Relaxed crystal structures

CeFe2GeC (Cmcm), relaxed in r2SCAN:
{"group": "Cmcm", "cell": {"a": 3.738, "b": 11.004, "c": 7.228}, "sites": [["Ce", "4c", 0, 0.4559, 0.25], ["Fe", "8f", 0, 0.1645, 0.0545], ["Ge", "4c", 0, 0.7331, 0.25], ["C", "4a", 0, 0, 0]]}

Cr3GeC (Cmcm), relaxed in PBE:
{"group": "Cmcm", "cell": {"a": 2.86, "b": 10.375, "c": 7.691}, "sites": [["Cr", "4c", 0, 0.9689, 0.25], ["Cr", "8f", 0, 0.6257, 0.4558], ["Ge", "4c", 0, 0.261, 0.25], ["C", "4a", 0, 0, 0]]}

V3GeC (Cmcm), relaxed in r2SCAN:
{"group": "Cmcm", "cell": {"a": 3.058, "b": 9.949, "c": 7.819}, "sites": [["V", "4c", 0, 0.9588, 0.25], ["V", "8f", 0, 0.6298, 0.4516], ["Ge", "4c", 0, 0.2562, 0.25], ["C", "4a", 0, 0, 0]]}

Ta3GeC (Cmcm), relaxed in r2SCAN:
{"group": "Cmcm", "cell": {"a": 3.32, "b": 10.575, "c": 8.274}, "sites": [["Ta", "4c", 0, 0.9485, 0.25], ["Ta", "8f", 0, 0.6342, 0.4467], ["Ge", "4c", 0, 0.2571, 0.25], ["C", "4a", 0, 0, 0]]}

Ta2WGeC (Cmcm), relaxed in r2SCAN:
{"group": "Cmcm", "cell": {"a": 3.193, "b": 11.175, "c": 8.021}, "sites": [["W", "4c", 0, 0.9498, 0.25], ["Ta", "8f", 0, 0.6283, 0.4451], ["Ge", "4c", 0, 0.266, 0.25], ["C", "4a", 0, 0, 0]]}

Ta2VGeC (Cmcm), relaxed in r2SCAN:
{"group": "Cmcm", "cell": {"a": 3.196, "b": 10.881, "c": 7.929}, "sites": [["V", "4c", 0, 0.9518, 0.25], ["Ta", "8f", 0, 0.6293, 0.443], ["Ge", "4c", 0, 0.2707, 0.25], ["C", "4a", 0, 0, 0]]}

TaW2GeC (Cmcm), relaxed in r2SCAN:
{"group": "Cmcm", "cell": {"a": 3.236, "b": 10.33, "c": 8.244}, "sites": [["Ta", "4c", 0, 0.9538, 0.25], ["W", "8f", 0, 0.6326, 0.4553], ["Ge", "4c", 0, 0.2499, 0.25], ["C", "4a", 0, 0, 0]]}

Ta3GeC (Cmcm), relaxed in PBE:
{"group": "Cmcm", "cell": {"a": 3.323, "b": 10.656, "c": 8.329}, "sites": [["Ta", "4c", 0, 0.9494, 0.25], ["Ta", "8f", 0, 0.6332, 0.4473], ["Ge", "4c", 0, 0.257, 0.25], ["C", "4a", 0, 0, 0]]}

Ta3GeC (Pnma), relaxed in r2SCAN:
{"group": "Pbnm", "cell": {"a": 5.617, "b": 6.293, "c": 8.276}, "sites": [["Ge", "4c", 0.9444, 0.1129, 0.25], ["C", "4b", 0, 0.5, 0], ["Ta", "4c", 0.1187, 0.4921, 0.25], ["Ta", "8d", 0.6592, 0.3147, 0.0489]]}

Ta3GeC (Pnma), relaxed in r2SCAN:
{"group": "Pnma", "cell": {"a": 18.065, "b": 3.033, "c": 5.508}, "sites": [["Ta", "4c", 0.0028, 0.75, 0.7454], ["Ta", "4c", 0.1326, 0.75, 0.0616], ["Ta", "4c", 0.1384, 0.25, 0.5622], ["Ge", "4c", 0.2514, 0.75, 0.7384], ["C", "4c", 0.069, 0.75, 0.4047]]}
